Relaxed structures: Fm-3m LaN(100) on R-3m RbLaO2(0001)

5 cells of LaN(100) on 6 of RbLaO2(0001), with [011] along [11-20]; the film is strained by +3.4% and −0.5% in the plane and −0.7% along its normal. The learned potential PET-MAD placed the film on the substrate, for up to three pairs of terminations. DFT then relaxed up to 6 Å on each side of the interface, with the rest of the substrate held and the rest of the film rigid, and the same atoms of each slab alone.

The interface (63 La, 45 N, 36 O and 18 Rb atoms), relaxed in r2SCAN+rVV10:
162
Lattice="-1.8612 3.2237 0 -16.7506 -9.671 0 0 0 56" pbc="T T F"
Rb -15.085 -6.561 6.511
Rb -9.502 -3.338 6.511
Rb -3.918 -0.114 6.511
O -13.146 -7.588 8.28
O -7.562 -4.365 8.28
O -1.978 -1.141 8.28
O -16.698 -7.491 8.472
O -11.115 -4.267 8.472
O -5.531 -1.044 8.472
La -13.03 -5.37 9.405
La -7.447 -2.147 9.405
La -1.863 1.077 9.405
La -14.909 -8.604 9.639
La -9.325 -5.38 9.639
La -3.742 -2.157 9.639
O -13.095 -3.263 10.698
O -7.511 -0.039 10.698
O -1.928 3.184 10.698
O -14.85 -6.423 10.78
O -9.266 -3.199 10.78
O -3.683 0.024 10.78
Rb -16.751 -7.522 12.752
Rb -13.028 -7.522 12.752
Rb -11.167 -4.298 12.752
Rb -7.445 -4.298 12.752
Rb -5.583 -1.075 12.752
Rb -1.861 -1.075 12.752
O -14.889 -8.596 14.805
O -13.028 -5.373 14.805
O -9.306 -5.373 14.805
O -7.445 -2.149 14.805
O -3.722 -2.149 14.805
O -1.861 1.075 14.805
La -14.889 -6.447 15.997
La -11.167 -6.447 15.997
La -9.306 -3.224 15.997
La -5.584 -3.224 15.997
La -3.722 0 15.997
La 0 0 15.997
O -16.751 -7.522 17.188
O -13.028 -7.522 17.188
O -11.167 -4.298 17.188
O -7.445 -4.298 17.188
O -5.583 -1.075 17.188
O -1.861 -1.075 17.188
Rb -14.889 -8.596 19.242
Rb -13.028 -5.373 19.242
Rb -9.306 -5.373 19.242
Rb -7.445 -2.149 19.242
Rb -3.722 -2.149 19.242
Rb -1.861 1.075 19.242
O -9.353 -3.256 21.239
O -14.944 -6.485 21.257
O -12.96 -3.19 21.322
O -7.369 0.039 21.34
O -3.76 -0.027 21.258
O -18.531 -6.407 21.37
La -14.876 -4.297 22.356
La -9.287 -1.069 22.355
La -3.703 2.155 22.375
La -16.751 -7.528 22.646
La -11.175 -4.309 22.591
La -5.59 -1.083 22.62
O -13.083 -5.41 23.541
O -7.513 -2.194 23.539
O -1.921 1.034 23.577
O -11.051 -2.089 23.746
O -16.597 -5.293 23.788
O -5.461 1.139 23.767
Rb -14.648 -6.326 25.445
Rb -9.163 -3.155 25.413
Rb -3.543 0.091 25.444
La -16.012 -5.036 28.749
La -12.662 -3.106 28.658
La -9.28 -1.157 28.748
La -5.976 0.752 28.701
La -2.572 2.707 28.683
N -13.111 -5.518 28.829
N -9.742 -3.577 28.833
N -3.033 0.292 28.808
N -16.45 -7.438 28.874
N -6.407 -1.65 28.877
N -12.586 -3.064 31.145
La -13.327 -5.641 31.232
N -15.932 -4.994 31.176
La -10.003 -3.724 31.226
N -9.233 -1.13 31.169
La -3.28 0.155 31.213
N -5.882 0.804 31.157
N -2.533 2.735 31.154
La -16.696 -7.588 31.252
La -6.628 -1.775 31.26
N -16.662 -7.569 33.879
N -13.312 -5.634 33.879
La -15.917 -4.99 33.879
N -9.962 -3.7 33.879
La -12.567 -3.056 33.879
N -6.611 -1.766 33.879
La -9.217 -1.121 33.879
N -3.261 0.168 33.879
La -5.867 0.813 33.879
La -2.517 2.747 33.879
La -16.662 -7.569 36.507
La -13.312 -5.634 36.507
N -15.917 -4.99 36.507
La -9.962 -3.7 36.507
N -12.567 -3.056 36.507
La -6.611 -1.766 36.507
N -9.217 -1.121 36.507
La -3.261 0.168 36.507
N -5.867 0.813 36.507
N -2.517 2.747 36.507
N -16.662 -7.569 39.134
N -13.312 -5.634 39.134
La -15.917 -4.99 39.134
N -9.962 -3.7 39.134
La -12.567 -3.056 39.134
N -6.611 -1.766 39.134
La -9.217 -1.121 39.134
N -3.261 0.168 39.134
La -5.867 0.813 39.134
La -2.517 2.747 39.134
La -16.662 -7.569 41.761
La -13.312 -5.634 41.761
N -15.917 -4.99 41.761
La -9.962 -3.7 41.761
N -12.567 -3.056 41.761
La -6.611 -1.766 41.761
N -9.217 -1.121 41.761
La -3.261 0.168 41.761
N -5.867 0.813 41.761
N -2.517 2.747 41.761
N -16.662 -7.569 44.388
N -13.312 -5.634 44.388
La -15.917 -4.99 44.388
N -9.962 -3.7 44.388
La -12.567 -3.056 44.388
N -6.611 -1.766 44.388
La -9.217 -1.121 44.388
N -3.261 0.168 44.388
La -5.867 0.813 44.388
La -2.517 2.747 44.388
La -16.66 -7.572 46.961
La -13.31 -5.638 46.961
N -15.921 -4.988 47.042
La -9.96 -3.704 46.961
N -12.571 -3.054 47.042
La -6.61 -1.769 46.961
N -9.221 -1.12 47.042
La -3.259 0.165 46.961
N -5.871 0.815 47.042
N -2.521 2.749 47.042
N -16.658 -7.578 49.372
N -13.308 -5.643 49.372
N -9.958 -3.709 49.372
N -6.607 -1.775 49.372
N -3.257 0.159 49.372
La -15.917 -4.994 49.456
La -12.567 -3.06 49.456
La -9.217 -1.125 49.456
La -5.867 0.809 49.456
La -2.517 2.743 49.456

The strained slab of Fm-3m LaN(100) alone (45 La and 45 N atoms), relaxed in r2SCAN+rVV10:
90
Lattice="-1.8612 3.2237 0 -16.7506 -9.671 0 0 0 34.56" pbc="T T F"
La -15.986 -5.039 6.856
La -12.639 -3.1 6.856
La -9.285 -1.171 6.856
La -5.934 0.76 6.856
La -2.583 2.694 6.856
N -16.444 -7.449 6.999
N -13.094 -5.514 6.999
N -9.741 -3.586 6.999
N -6.39 -1.653 6.999
N -3.041 0.284 6.999
N -15.923 -4.999 9.312
N -12.573 -3.063 9.313
N -9.221 -1.133 9.312
N -5.87 0.8 9.312
N -2.52 2.735 9.312
La -16.675 -7.59 9.387
La -13.327 -5.653 9.387
La -9.976 -3.719 9.387
La -6.625 -1.787 9.387
La -3.274 0.146 9.387
N -16.652 -7.574 12.027
N -13.302 -5.64 12.027
La -15.908 -4.995 12.027
N -9.952 -3.706 12.027
La -12.557 -3.061 12.027
N -6.602 -1.772 12.027
La -9.207 -1.127 12.027
N -3.252 0.163 12.027
La -5.857 0.807 12.027
La -2.507 2.741 12.027
La -16.652 -7.574 14.655
La -13.302 -5.64 14.655
N -15.908 -4.995 14.655
La -9.952 -3.706 14.655
N -12.557 -3.061 14.655
La -6.602 -1.772 14.655
N -9.207 -1.127 14.655
La -3.252 0.163 14.655
N -5.857 0.807 14.655
N -2.507 2.741 14.655
N -16.652 -7.574 17.282
N -13.302 -5.64 17.282
La -15.908 -4.995 17.282
N -9.952 -3.706 17.282
La -12.557 -3.061 17.282
N -6.602 -1.772 17.282
La -9.207 -1.127 17.282
N -3.252 0.163 17.282
La -5.857 0.807 17.282
La -2.507 2.741 17.282
La -16.652 -7.574 19.909
La -13.302 -5.64 19.909
N -15.908 -4.995 19.909
La -9.952 -3.706 19.909
N -12.557 -3.061 19.909
La -6.602 -1.772 19.909
N -9.207 -1.127 19.909
La -3.252 0.163 19.909
N -5.857 0.807 19.909
N -2.507 2.741 19.909
N -16.652 -7.574 22.537
N -13.302 -5.64 22.537
La -15.908 -4.995 22.537
N -9.952 -3.706 22.537
La -12.557 -3.061 22.537
N -6.602 -1.772 22.537
La -9.207 -1.127 22.537
N -3.252 0.163 22.537
La -5.857 0.807 22.537
La -2.507 2.741 22.537
La -16.65 -7.577 25.109
La -13.3 -5.643 25.109
La -9.95 -3.709 25.109
La -6.6 -1.775 25.109
La -3.25 0.159 25.109
N -15.911 -4.994 25.191
N -12.561 -3.059 25.191
N -9.211 -1.125 25.191
N -5.861 0.809 25.191
N -2.511 2.743 25.191
N -16.648 -7.583 27.52
N -13.298 -5.649 27.52
N -9.948 -3.715 27.52
N -6.598 -1.78 27.52
N -3.248 0.154 27.52
La -15.907 -4.999 27.604
La -12.557 -3.065 27.604
La -9.207 -1.131 27.604
La -5.857 0.803 27.604
La -2.507 2.738 27.604
